Relaxed structures from a DFT study of an adlayer of chd on Al-terminated RuAl(100)

They can include metastable forms and reference structures, such as a clean host or a free molecule. Learned potentials proposed many of the starting structures, and made any amorphous part.

A slab (Al72C6H8Ru54), relaxed in rev-vdW-DF2 with the first 72 atoms held:
140
Lattice="12.6974 0 0 0 12.6974 0 0 0 27.5" pbc="T T F"
Al 0 0 6
Al 4.233 0 6
Al 8.465 0 6
Al 2.116 2.116 6
Al 6.349 2.116 6
Al 10.581 2.116 6
Al 0 4.233 6
Al 4.233 4.233 6
Al 8.465 4.233 6
Al 2.116 6.349 6
Al 6.349 6.349 6
Al 10.581 6.349 6
Al 0 8.465 6
Al 4.233 8.465 6
Al 8.465 8.465 6
Al 2.116 10.581 6
Al 6.349 10.581 6
Al 10.581 10.581 6
Ru 2.116 0 7.496
Ru 6.349 0 7.496
Ru 10.581 0 7.496
Ru 0 2.116 7.496
Ru 4.233 2.116 7.496
Ru 8.465 2.116 7.496
Ru 2.116 4.233 7.496
Ru 6.349 4.233 7.496
Ru 10.581 4.233 7.496
Ru 0 6.349 7.496
Ru 4.233 6.349 7.496
Ru 8.465 6.349 7.496
Ru 2.116 8.465 7.496
Ru 6.349 8.465 7.496
Ru 10.581 8.465 7.496
Ru 0 10.581 7.496
Ru 4.233 10.581 7.496
Ru 8.465 10.581 7.496
Al 0 0 8.993
Al 4.233 0 8.993
Al 8.465 0 8.993
Al 2.116 2.116 8.993
Al 6.349 2.116 8.993
Al 10.581 2.116 8.993
Al 0 4.233 8.993
Al 4.233 4.233 8.993
Al 8.465 4.233 8.993
Al 2.116 6.349 8.993
Al 6.349 6.349 8.993
Al 10.581 6.349 8.993
Al 0 8.465 8.993
Al 4.233 8.465 8.993
Al 8.465 8.465 8.993
Al 2.116 10.581 8.993
Al 6.349 10.581 8.993
Al 10.581 10.581 8.993
Ru 2.116 0 10.489
Ru 6.349 0 10.489
Ru 10.581 0 10.489
Ru 0 2.116 10.489
Ru 4.233 2.116 10.489
Ru 8.465 2.116 10.489
Ru 2.116 4.233 10.489
Ru 6.349 4.233 10.489
Ru 10.581 4.233 10.489
Ru 0 6.349 10.489
Ru 4.233 6.349 10.489
Ru 8.465 6.349 10.489
Ru 2.116 8.465 10.489
Ru 6.349 8.465 10.489
Ru 10.581 8.465 10.489
Ru 0 10.581 10.489
Ru 4.233 10.581 10.489
Ru 8.465 10.581 10.489
Al 4.226 4.23 11.948
Al 0.003 -0.001 11.952
Al 4.24 -0.001 11.962
Al 2.124 2.113 11.957
Al 6.346 2.107 11.973
Al 10.578 2.118 11.955
Al 8.475 4.235 11.961
Al 12.69 4.232 11.955
Al 10.575 6.348 11.958
Al 2.12 6.351 11.954
Al 6.35 6.36 11.973
Al 0.001 8.466 11.952
Al 4.241 8.469 11.958
Al 8.457 8.462 11.963
Al 2.116 10.582 11.953
Al 6.349 10.583 11.975
Al 10.583 10.58 11.951
Al 8.456 12.696 11.959
Ru 0.002 2.114 13.532
Ru 4.261 2.112 13.542
Ru 8.441 2.126 13.512
Ru 2.107 4.233 13.515
Ru 6.358 4.233 13.466
Ru 10.569 4.233 13.534
Ru 8.439 6.335 13.533
Ru 0.001 6.351 13.531
Ru 4.255 6.355 13.52
Ru 2.116 8.469 13.523
Ru 10.583 8.467 13.519
Ru 0.001 10.581 13.537
Ru 4.232 10.581 13.527
Ru 8.468 10.581 13.527
Ru 2.118 12.695 13.526
Ru 10.585 12.693 13.515
Ru 6.35 0.04 13.578
Ru 6.349 8.431 13.576
Al 10.555 2.114 14.749
Al 4.25 4.232 14.722
Al 0.001 0.002 14.776
Al 4.232 0.004 14.789
Al 8.472 0.02 14.77
Al 2.138 2.121 14.763
Al 12.687 4.232 14.772
Al 2.139 6.346 14.757
Al 10.558 6.348 14.758
Al 8.469 8.447 14.777
Al 0 8.463 14.776
Al 4.23 8.455 14.783
Al 2.12 10.582 14.779
Al 6.351 10.585 14.767
Al 10.578 10.581 14.776
Al 8.434 4.221 14.864
Al 6.361 2.22 15.044
Al 6.341 6.254 15.01
H 4.42 4.747 16.68
C 6.704 2.697 17.048
C 7.874 3.621 17.11
C 6.403 5.651 17.077
C 7.699 4.99 17.199
H 8.874 3.218 17.307
H 8.58 5.62 17.363
H 6.992 1.728 17.497
C 5.213 4.766 17.481
H 6.404 6.617 17.606
H 4.644 2.7 17.806
C 5.556 3.318 17.872
H 4.656 5.243 18.307
H 5.855 3.325 18.938

A slab (Al72C6H8Ru54), relaxed in rev-vdW-DF2 with the first 72 atoms held:
140
Lattice="12.6974 0 0 0 12.6974 0 0 0 27.5" pbc="T T F"
Al 0 0 6
Al 4.233 0 6
Al 8.465 0 6
Al 2.116 2.116 6
Al 6.349 2.116 6
Al 10.581 2.116 6
Al 0 4.233 6
Al 4.233 4.233 6
Al 8.465 4.233 6
Al 2.116 6.349 6
Al 6.349 6.349 6
Al 10.581 6.349 6
Al 0 8.465 6
Al 4.233 8.465 6
Al 8.465 8.465 6
Al 2.116 10.581 6
Al 6.349 10.581 6
Al 10.581 10.581 6
Ru 2.116 0 7.496
Ru 6.349 0 7.496
Ru 10.581 0 7.496
Ru 0 2.116 7.496
Ru 4.233 2.116 7.496
Ru 8.465 2.116 7.496
Ru 2.116 4.233 7.496
Ru 6.349 4.233 7.496
Ru 10.581 4.233 7.496
Ru 0 6.349 7.496
Ru 4.233 6.349 7.496
Ru 8.465 6.349 7.496
Ru 2.116 8.465 7.496
Ru 6.349 8.465 7.496
Ru 10.581 8.465 7.496
Ru 0 10.581 7.496
Ru 4.233 10.581 7.496
Ru 8.465 10.581 7.496
Al 0 0 8.993
Al 4.233 0 8.993
Al 8.465 0 8.993
Al 2.116 2.116 8.993
Al 6.349 2.116 8.993
Al 10.581 2.116 8.993
Al 0 4.233 8.993
Al 4.233 4.233 8.993
Al 8.465 4.233 8.993
Al 2.116 6.349 8.993
Al 6.349 6.349 8.993
Al 10.581 6.349 8.993
Al 0 8.465 8.993
Al 4.233 8.465 8.993
Al 8.465 8.465 8.993
Al 2.116 10.581 8.993
Al 6.349 10.581 8.993
Al 10.581 10.581 8.993
Ru 2.116 0 10.489
Ru 6.349 0 10.489
Ru 10.581 0 10.489
Ru 0 2.116 10.489
Ru 4.233 2.116 10.489
Ru 8.465 2.116 10.489
Ru 2.116 4.233 10.489
Ru 6.349 4.233 10.489
Ru 10.581 4.233 10.489
Ru 0 6.349 10.489
Ru 4.233 6.349 10.489
Ru 8.465 6.349 10.489
Ru 2.116 8.465 10.489
Ru 6.349 8.465 10.489
Ru 10.581 8.465 10.489
Ru 0 10.581 10.489
Ru 4.233 10.581 10.489
Ru 8.465 10.581 10.489
Al 4.238 0 11.956
Al 8.467 0.001 11.964
Al 2.119 2.135 11.966
Al 6.345 2.112 11.96
Al 10.589 2.113 11.964
Al 0.003 4.224 11.964
Al 4.229 4.231 11.956
Al 8.464 4.232 11.953
Al 2.115 6.346 11.964
Al 6.35 6.35 11.953
Al 10.582 6.349 11.953
Al 0.004 8.468 11.96
Al 4.23 8.462 11.954
Al 8.464 8.464 11.953
Al 2.116 10.575 11.956
Al 6.351 10.584 11.954
Al 10.583 10.585 11.956
Al 12.679 12.694 11.966
Ru 2.087 0.029 13.46
Ru 10.603 0.002 13.541
Ru 0.036 2.081 13.541
Ru 4.212 2.108 13.529
Ru 8.463 2.118 13.533
Ru 2.115 4.21 13.541
Ru 6.349 4.234 13.524
Ru 10.581 4.233 13.522
Ru 4.234 6.35 13.526
Ru 8.466 6.348 13.536
Ru 12.696 6.351 13.533
Ru 2.118 8.471 13.548
Ru 6.35 8.464 13.532
Ru 10.58 8.464 13.524
Ru 0.008 10.602 13.529
Ru 4.234 10.579 13.518
Ru 8.464 10.579 13.526
Ru 6.342 12.695 13.548
Al 8.485 0 14.773
Al 6.325 2.117 14.771
Al 10.607 2.114 14.767
Al 0.003 4.206 14.767
Al 4.227 4.223 14.766
Al 8.466 4.229 14.777
Al 2.116 6.328 14.773
Al 6.346 6.347 14.776
Al 10.585 6.347 14.777
Al -0.001 8.489 14.771
Al 4.233 8.47 14.779
Al 8.467 8.467 14.776
Al 2.121 10.644 14.771
Al 6.344 10.581 14.779
Al 10.591 10.586 14.766
Al 4.17 12.692 14.771
Al 2.127 2.09 15.018
Al 0.026 12.687 15.018
C 2.151 1.958 17.089
C 0.158 12.663 17.089
H 11.504 1.68 17.18
H 0.436 3.309 17.179
C 2.513 0.57 17.428
H 2.949 2.662 17.384
H 12.152 11.864 17.384
C 1.546 12.3 17.428
H 3.549 0.319 17.688
C 12.413 1.308 17.705
C 0.809 2.4 17.705
H 1.797 11.265 17.688
H 12.085 1.136 18.746
H 0.98 2.729 18.746

A slab (Al72C12H16Ru54), relaxed in rev-vdW-DF2 with the first 72 atoms held:
154
Lattice="12.6974 0 0 0 12.6974 0 0 0 27.5" pbc="T T F"
Al 0 0 6
Al 4.233 0 6
Al 8.465 0 6
Al 2.116 2.116 6
Al 6.349 2.116 6
Al 10.581 2.116 6
Al 0 4.233 6
Al 4.233 4.233 6
Al 8.465 4.233 6
Al 2.116 6.349 6
Al 6.349 6.349 6
Al 10.581 6.349 6
Al 0 8.465 6
Al 4.233 8.465 6
Al 8.465 8.465 6
Al 2.116 10.581 6
Al 6.349 10.581 6
Al 10.581 10.581 6
Ru 2.116 0 7.496
Ru 6.349 0 7.496
Ru 10.581 0 7.496
Ru 0 2.116 7.496
Ru 4.233 2.116 7.496
Ru 8.465 2.116 7.496
Ru 2.116 4.233 7.496
Ru 6.349 4.233 7.496
Ru 10.581 4.233 7.496
Ru 0 6.349 7.496
Ru 4.233 6.349 7.496
Ru 8.465 6.349 7.496
Ru 2.116 8.465 7.496
Ru 6.349 8.465 7.496
Ru 10.581 8.465 7.496
Ru 0 10.581 7.496
Ru 4.233 10.581 7.496
Ru 8.465 10.581 7.496
Al 0 0 8.993
Al 4.233 0 8.993
Al 8.465 0 8.993
Al 2.116 2.116 8.993
Al 6.349 2.116 8.993
Al 10.581 2.116 8.993
Al 0 4.233 8.993
Al 4.233 4.233 8.993
Al 8.465 4.233 8.993
Al 2.116 6.349 8.993
Al 6.349 6.349 8.993
Al 10.581 6.349 8.993
Al 0 8.465 8.993
Al 4.233 8.465 8.993
Al 8.465 8.465 8.993
Al 2.116 10.581 8.993
Al 6.349 10.581 8.993
Al 10.581 10.581 8.993
Ru 2.116 0 10.489
Ru 6.349 0 10.489
Ru 10.581 0 10.489
Ru 0 2.116 10.489
Ru 4.233 2.116 10.489
Ru 8.465 2.116 10.489
Ru 2.116 4.233 10.489
Ru 6.349 4.233 10.489
Ru 10.581 4.233 10.489
Ru 0 6.349 10.489
Ru 4.233 6.349 10.489
Ru 8.465 6.349 10.489
Ru 2.116 8.465 10.489
Ru 6.349 8.465 10.489
Ru 10.581 8.465 10.489
Ru 0 10.581 10.489
Ru 4.233 10.581 10.489
Ru 8.465 10.581 10.489
Al 4.234 0 11.966
Al 2.109 2.104 11.971
Al 6.334 2.115 11.951
Al 10.595 2.116 11.96
Al 4.246 4.233 11.96
Al 8.457 4.245 11.971
Al 12.683 4.234 11.95
Al 10.582 6.349 11.966
Al 2.115 6.359 11.97
Al 6.354 6.351 11.959
Al 0.009 8.464 11.959
Al 4.223 8.467 11.959
Al 8.469 8.468 11.973
Al 2.12 10.578 11.973
Al 6.358 10.582 11.959
Al 10.572 10.579 11.958
Al 0.005 12.695 11.959
Al 8.463 12.687 11.97
Ru 10.557 0.007 13.505
Ru 0.008 2.11 13.518
Ru 4.195 2.13 13.513
Ru 8.473 2.117 13.46
Ru 2.124 4.231 13.46
Ru 6.357 4.238 13.518
Ru 10.543 4.219 13.512
Ru 4.208 6.342 13.506
Ru 0.033 6.355 13.531
Ru 6.353 8.469 13.511
Ru 10.586 8.467 13.522
Ru 0.004 10.577 13.511
Ru 4.238 10.579 13.522
Ru 6.382 12.691 13.531
Ru 2.119 0.03 13.574
Ru 8.468 6.319 13.574
Ru 2.119 8.422 13.585
Ru 8.468 10.624 13.585
Al 6.338 2.119 14.704
Al 12.687 4.229 14.704
Al 4.259 0.023 14.763
Al 12.67 0.009 14.756
Al 10.573 2.112 14.847
Al 4.223 4.237 14.848
Al 6.322 6.339 14.756
Al 10.608 6.325 14.763
Al 4.244 8.445 14.774
Al 8.469 8.468 14.766
Al 12.694 8.46 14.79
Al 2.12 10.578 14.765
Al 6.346 10.586 14.791
Al 10.593 10.601 14.774
Al 8.483 0.117 15.045
Al 2.094 2.209 15
Al 8.442 4.14 15.001
Al 2.133 6.232 15.045
H 6.548 2.62 16.668
H 0.196 3.723 16.666
C 8.845 0.607 17.042
C 2.491 5.741 17.042
C 10.006 1.548 17.097
C 2.156 2.792 17.072
C 8.508 3.555 17.072
C 3.652 4.801 17.099
C 9.811 2.914 17.191
C 3.459 3.434 17.193
H 11.011 1.159 17.302
H 4.656 5.191 17.305
H 4.331 2.792 17.354
H 10.683 3.556 17.352
C 7.331 2.657 17.478
C 0.978 3.689 17.477
H 2.791 6.705 17.492
H 9.147 12.34 17.491
H 2.144 1.821 17.591
H 8.495 4.526 17.591
H 6.791 0.584 17.818
H 0.435 5.761 17.811
C 7.695 1.216 17.874
C 1.34 5.131 17.872
H 6.765 3.13 18.301
H 0.412 3.216 18.3
H 8.003 1.233 18.938
H 1.644 5.116 18.936

A slab (Al72C12H16Ru54), relaxed in rev-vdW-DF2 with the first 72 atoms held:
154
Lattice="12.6974 0 0 0 12.6974 0 0 0 27.5" pbc="T T F"
Al 0 0 6
Al 4.233 0 6
Al 8.465 0 6
Al 2.116 2.116 6
Al 6.349 2.116 6
Al 10.581 2.116 6
Al 0 4.233 6
Al 4.233 4.233 6
Al 8.465 4.233 6
Al 2.116 6.349 6
Al 6.349 6.349 6
Al 10.581 6.349 6
Al 0 8.465 6
Al 4.233 8.465 6
Al 8.465 8.465 6
Al 2.116 10.581 6
Al 6.349 10.581 6
Al 10.581 10.581 6
Ru 2.116 0 7.496
Ru 6.349 0 7.496
Ru 10.581 0 7.496
Ru 0 2.116 7.496
Ru 4.233 2.116 7.496
Ru 8.465 2.116 7.496
Ru 2.116 4.233 7.496
Ru 6.349 4.233 7.496
Ru 10.581 4.233 7.496
Ru 0 6.349 7.496
Ru 4.233 6.349 7.496
Ru 8.465 6.349 7.496
Ru 2.116 8.465 7.496
Ru 6.349 8.465 7.496
Ru 10.581 8.465 7.496
Ru 0 10.581 7.496
Ru 4.233 10.581 7.496
Ru 8.465 10.581 7.496
Al 0 0 8.993
Al 4.233 0 8.993
Al 8.465 0 8.993
Al 2.116 2.116 8.993
Al 6.349 2.116 8.993
Al 10.581 2.116 8.993
Al 0 4.233 8.993
Al 4.233 4.233 8.993
Al 8.465 4.233 8.993
Al 2.116 6.349 8.993
Al 6.349 6.349 8.993
Al 10.581 6.349 8.993
Al 0 8.465 8.993
Al 4.233 8.465 8.993
Al 8.465 8.465 8.993
Al 2.116 10.581 8.993
Al 6.349 10.581 8.993
Al 10.581 10.581 8.993
Ru 2.116 0 10.489
Ru 6.349 0 10.489
Ru 10.581 0 10.489
Ru 0 2.116 10.489
Ru 4.233 2.116 10.489
Ru 8.465 2.116 10.489
Ru 2.116 4.233 10.489
Ru 6.349 4.233 10.489
Ru 10.581 4.233 10.489
Ru 0 6.349 10.489
Ru 4.233 6.349 10.489
Ru 8.465 6.349 10.489
Ru 2.116 8.465 10.489
Ru 6.349 8.465 10.489
Ru 10.581 8.465 10.489
Ru 0 10.581 10.489
Ru 4.233 10.581 10.489
Ru 8.465 10.581 10.489
Al 12.684 4.23 11.949
Al 0.005 0.001 11.962
Al 2.107 2.106 11.972
Al 6.337 2.116 11.95
Al 10.599 2.115 11.963
Al 4.248 4.237 11.962
Al 8.457 4.244 11.972
Al 10.577 6.349 11.961
Al 2.12 6.361 11.969
Al 6.35 6.35 11.963
Al 0.009 8.468 11.954
Al 4.224 8.462 11.962
Al 8.466 8.467 11.973
Al 2.12 10.582 11.972
Al 6.358 10.58 11.959
Al 10.572 10.58 11.958
Al 4.233 12.693 11.963
Al 8.465 12.687 11.969
Ru 10.557 0.007 13.506
Ru 0.017 2.112 13.534
Ru 4.197 2.126 13.497
Ru 8.475 2.115 13.462
Ru 2.124 4.235 13.459
Ru 6.359 4.239 13.526
Ru 10.546 4.219 13.509
Ru 4.205 6.337 13.528
Ru 0.025 6.357 13.507
Ru 6.351 8.466 13.515
Ru 10.584 8.468 13.518
Ru 0.004 10.576 13.51
Ru 4.238 10.578 13.522
Ru 6.383 12.689 13.528
Ru 2.12 0.038 13.577
Ru 8.466 6.317 13.576
Ru 2.118 8.43 13.58
Ru 8.467 10.623 13.584
Al 6.337 2.115 14.702
Al 12.688 4.229 14.703
Al 4.261 0.025 14.759
Al 12.673 0.005 14.759
Al 10.577 2.112 14.847
Al 6.325 6.337 14.768
Al 10.609 6.327 14.757
Al 4.24 8.447 14.781
Al 8.469 8.467 14.765
Al 12.692 8.454 14.783
Al 2.12 10.586 14.765
Al 6.346 10.584 14.79
Al 10.593 10.601 14.773
Al 4.22 4.215 14.851
Al 8.483 0.113 15.045
Al 2.11 2.222 15.038
Al 8.454 4.135 15.006
Al 2.108 6.247 15.008
H 6.596 2.619 16.668
H 0.179 4.753 16.667
C 8.845 0.582 17.049
C 2.446 2.691 17.041
C 10.021 1.499 17.099
C 8.56 3.537 17.069
C 3.62 3.607 17.105
C 2.162 5.646 17.071
C 9.856 2.87 17.179
C 3.455 4.977 17.192
H 11.02 1.09 17.285
H 4.614 3.196 17.303
H 10.742 3.494 17.337
H 4.341 5.6 17.357
H 2.727 1.719 17.488
C 7.372 2.657 17.484
C 0.966 4.768 17.474
H 9.131 12.308 17.491
H 8.571 4.502 17.599
H 2.168 6.611 17.603
H 6.795 0.598 17.835
H 0.386 2.703 17.8
C 7.712 1.212 17.886
C 1.3 3.318 17.865
H 6.812 3.143 18.302
H 0.411 5.249 18.299
H 8.025 1.225 18.948
H 1.599 3.322 18.931

A slab (Al72C12H16Ru54), relaxed in rev-vdW-DF2 with the first 72 atoms held:
154
Lattice="12.6974 0 0 0 12.6974 0 0 0 27.5" pbc="T T F"
Al 0 0 6
Al 4.233 0 6
Al 8.465 0 6
Al 2.116 2.116 6
Al 6.349 2.116 6
Al 10.581 2.116 6
Al 0 4.233 6
Al 4.233 4.233 6
Al 8.465 4.233 6
Al 2.116 6.349 6
Al 6.349 6.349 6
Al 10.581 6.349 6
Al 0 8.465 6
Al 4.233 8.465 6
Al 8.465 8.465 6
Al 2.116 10.581 6
Al 6.349 10.581 6
Al 10.581 10.581 6
Ru 2.116 0 7.496
Ru 6.349 0 7.496
Ru 10.581 0 7.496
Ru 0 2.116 7.496
Ru 4.233 2.116 7.496
Ru 8.465 2.116 7.496
Ru 2.116 4.233 7.496
Ru 6.349 4.233 7.496
Ru 10.581 4.233 7.496
Ru 0 6.349 7.496
Ru 4.233 6.349 7.496
Ru 8.465 6.349 7.496
Ru 2.116 8.465 7.496
Ru 6.349 8.465 7.496
Ru 10.581 8.465 7.496
Ru 0 10.581 7.496
Ru 4.233 10.581 7.496
Ru 8.465 10.581 7.496
Al 0 0 8.993
Al 4.233 0 8.993
Al 8.465 0 8.993
Al 2.116 2.116 8.993
Al 6.349 2.116 8.993
Al 10.581 2.116 8.993
Al 0 4.233 8.993
Al 4.233 4.233 8.993
Al 8.465 4.233 8.993
Al 2.116 6.349 8.993
Al 6.349 6.349 8.993
Al 10.581 6.349 8.993
Al 0 8.465 8.993
Al 4.233 8.465 8.993
Al 8.465 8.465 8.993
Al 2.116 10.581 8.993
Al 6.349 10.581 8.993
Al 10.581 10.581 8.993
Ru 2.116 0 10.489
Ru 6.349 0 10.489
Ru 10.581 0 10.489
Ru 0 2.116 10.489
Ru 4.233 2.116 10.489
Ru 8.465 2.116 10.489
Ru 2.116 4.233 10.489
Ru 6.349 4.233 10.489
Ru 10.581 4.233 10.489
Ru 0 6.349 10.489
Ru 4.233 6.349 10.489
Ru 8.465 6.349 10.489
Ru 2.116 8.465 10.489
Ru 6.349 8.465 10.489
Ru 10.581 8.465 10.489
Ru 0 10.581 10.489
Ru 4.233 10.581 10.489
Ru 8.465 10.581 10.489
Al 10.575 10.578 11.947
Al 0.009 0.004 11.972
Al 4.22 0.001 11.965
Al 8.469 0.002 11.952
Al 2.111 2.105 11.977
Al 6.343 2.118 11.956
Al 10.593 2.118 11.957
Al 4.244 4.231 11.957
Al 8.458 4.234 11.954
Al 12.69 4.236 11.966
Al 6.347 6.347 11.954
Al 2.105 6.353 11.974
Al 10.596 6.351 11.965
Al 0.004 8.459 11.976
Al 4.221 8.469 11.959
Al 8.476 8.463 11.956
Al 2.127 10.581 11.984
Al 6.343 10.582 11.952
Ru 6.351 0 13.519
Ru 10.604 0.003 13.511
Ru 4.208 2.132 13.52
Ru 8.466 2.119 13.523
Ru 2.126 4.23 13.462
Ru 6.336 4.233 13.537
Ru 10.574 4.233 13.514
Ru 4.207 6.338 13.5
Ru 8.468 6.349 13.526
Ru 2.088 8.427 13.55
Ru 6.352 8.467 13.516
Ru 10.613 8.463 13.536
Ru 0.01 10.583 13.465
Ru 4.221 10.583 13.534
Ru 8.458 10.582 13.52
Ru 2.088 0.027 13.565
Ru 0.028 2.072 13.56
Ru 0.036 6.401 13.587
Al 0.021 4.237 14.714
Al 6.323 6.353 14.749
Al 4.207 8.445 14.745
Al 10.603 10.581 14.728
Al 4.21 0.018 14.758
Al 8.489 0.001 14.756
Al 6.326 2.116 14.757
Al 10.605 2.109 14.764
Al 8.457 4.234 14.776
Al 10.606 6.349 14.777
Al 8.488 8.468 14.763
Al 6.336 10.582 14.773
Al 4.197 4.244 14.862
Al 2.086 10.568 14.854
Al 2.111 2.194 15.01
Al 2.127 6.257 15.045
Al 12.694 12.614 15.013
Al 0.018 8.568 15.061
H 0.206 3.684 16.678
H 10.762 11.112 16.682
C 2.194 2.803 17.077
C 3.645 4.85 17.107
C 2.47 5.766 17.051
C 0.347 9.064 17.063
C 1.516 9.989 17.115
C 0.046 12.018 17.082
C 3.484 3.478 17.19
C 1.342 11.358 17.201
H 4.374 2.86 17.349
H 4.643 5.261 17.296
H 2.517 9.584 17.307
H 2.224 11.989 17.355
C 0.996 3.677 17.481
H 2.752 6.732 17.51
H 0.636 8.102 17.523
C 11.553 11.136 17.487
H 0.048 0.289 17.607
H 2.209 1.842 17.618
H 0.403 5.736 17.794
H 10.983 9.071 17.819
C 1.323 5.131 17.868
C 11.895 9.689 17.883
H 0.447 3.197 18.31
H 10.993 11.616 18.309
H 1.615 5.133 18.935
H 12.194 9.7 18.949

A slab (Al72C12H16Ru54), relaxed in rev-vdW-DF2 with the first 72 atoms held:
154
Lattice="12.6974 0 0 0 12.6974 0 0 0 27.5" pbc="T T F"
Al 0 0 6
Al 4.233 0 6
Al 8.465 0 6
Al 2.116 2.116 6
Al 6.349 2.116 6
Al 10.581 2.116 6
Al 0 4.233 6
Al 4.233 4.233 6
Al 8.465 4.233 6
Al 2.116 6.349 6
Al 6.349 6.349 6
Al 10.581 6.349 6
Al 0 8.465 6
Al 4.233 8.465 6
Al 8.465 8.465 6
Al 2.116 10.581 6
Al 6.349 10.581 6
Al 10.581 10.581 6
Ru 2.116 0 7.496
Ru 6.349 0 7.496
Ru 10.581 0 7.496
Ru 0 2.116 7.496
Ru 4.233 2.116 7.496
Ru 8.465 2.116 7.496
Ru 2.116 4.233 7.496
Ru 6.349 4.233 7.496
Ru 10.581 4.233 7.496
Ru 0 6.349 7.496
Ru 4.233 6.349 7.496
Ru 8.465 6.349 7.496
Ru 2.116 8.465 7.496
Ru 6.349 8.465 7.496
Ru 10.581 8.465 7.496
Ru 0 10.581 7.496
Ru 4.233 10.581 7.496
Ru 8.465 10.581 7.496
Al 0 0 8.993
Al 4.233 0 8.993
Al 8.465 0 8.993
Al 2.116 2.116 8.993
Al 6.349 2.116 8.993
Al 10.581 2.116 8.993
Al 0 4.233 8.993
Al 4.233 4.233 8.993
Al 8.465 4.233 8.993
Al 2.116 6.349 8.993
Al 6.349 6.349 8.993
Al 10.581 6.349 8.993
Al 0 8.465 8.993
Al 4.233 8.465 8.993
Al 8.465 8.465 8.993
Al 2.116 10.581 8.993
Al 6.349 10.581 8.993
Al 10.581 10.581 8.993
Ru 2.116 0 10.489
Ru 6.349 0 10.489
Ru 10.581 0 10.489
Ru 0 2.116 10.489
Ru 4.233 2.116 10.489
Ru 8.465 2.116 10.489
Ru 2.116 4.233 10.489
Ru 6.349 4.233 10.489
Ru 10.581 4.233 10.489
Ru 0 6.349 10.489
Ru 4.233 6.349 10.489
Ru 8.465 6.349 10.489
Ru 2.116 8.465 10.489
Ru 6.349 8.465 10.489
Ru 10.581 8.465 10.489
Ru 0 10.581 10.489
Ru 4.233 10.581 10.489
Ru 8.465 10.581 10.489
Al 4.224 4.222 11.947
Al 4.241 0.009 11.967
Al 2.127 2.11 11.958
Al 6.346 2.102 11.976
Al 10.577 2.119 11.951
Al 8.477 4.235 11.957
Al 12.69 4.234 11.952
Al 10.576 6.348 11.956
Al 2.117 6.358 11.956
Al 6.353 6.364 11.971
Al 0 8.473 11.959
Al 4.238 8.462 11.951
Al 8.461 8.472 11.966
Al 2.107 10.579 11.97
Al 6.361 10.585 12.001
Al 10.582 10.581 11.971
Al 0.001 12.688 11.957
Al 8.453 12.686 11.968
Ru 4.266 2.097 13.544
Ru 8.442 2.127 13.501
Ru 12.696 2.117 13.515
Ru 2.105 4.234 13.516
Ru 6.359 4.234 13.458
Ru 10.568 4.234 13.538
Ru 4.255 6.344 13.5
Ru 8.442 6.335 13.523
Ru 12.695 6.352 13.525
Ru 2.112 8.497 13.532
Ru 10.582 8.467 13.515
Ru 4.233 10.589 13.466
Ru 2.127 12.669 13.51
Ru 10.583 12.696 13.511
Ru 6.334 0.021 13.569
Ru 6.356 8.452 13.552
Ru 0.041 10.582 13.581
Ru 8.431 10.581 13.576
Al 2.138 2.095 14.736
Al 10.555 2.111 14.748
Al 4.251 4.221 14.717
Al 2.144 6.368 14.744
Al 4.234 8.468 14.727
Al 0.02 0.009 14.77
Al 8.449 0.024 14.77
Al 12.687 4.233 14.772
Al 10.559 6.351 14.76
Al 8.455 8.444 14.783
Al 0.004 8.462 14.787
Al 10.582 10.584 14.766
Al 8.428 4.221 14.86
Al 4.224 12.672 14.877
Al 6.361 2.204 15.031
Al 6.335 6.277 14.986
Al 2.219 10.588 15.043
Al 6.254 10.579 15.006
H 4.413 4.759 16.668
H 4.777 8.642 16.682
C 6.71 2.713 17.037
C 7.873 3.65 17.091
C 6.391 5.671 17.064
C 5.643 10.641 17.073
C 2.685 10.906 17.052
C 3.594 12.085 17.121
C 7.688 5.018 17.185
C 4.965 11.929 17.199
H 3.176 0.383 17.315
H 8.874 3.254 17.295
H 8.567 5.652 17.344
H 5.581 0.121 17.364
H 7.018 1.76 17.507
C 5.207 4.78 17.468
C 4.777 9.439 17.481
H 1.711 11.175 17.502
H 6.386 6.639 17.589
H 6.61 10.656 17.602
H 4.646 2.712 17.793
H 2.716 8.836 17.783
C 5.557 3.332 17.859
C 3.32 9.757 17.864
H 4.65 5.254 18.295
H 5.259 8.896 18.313
H 5.854 3.34 18.925
H 3.314 10.042 18.934
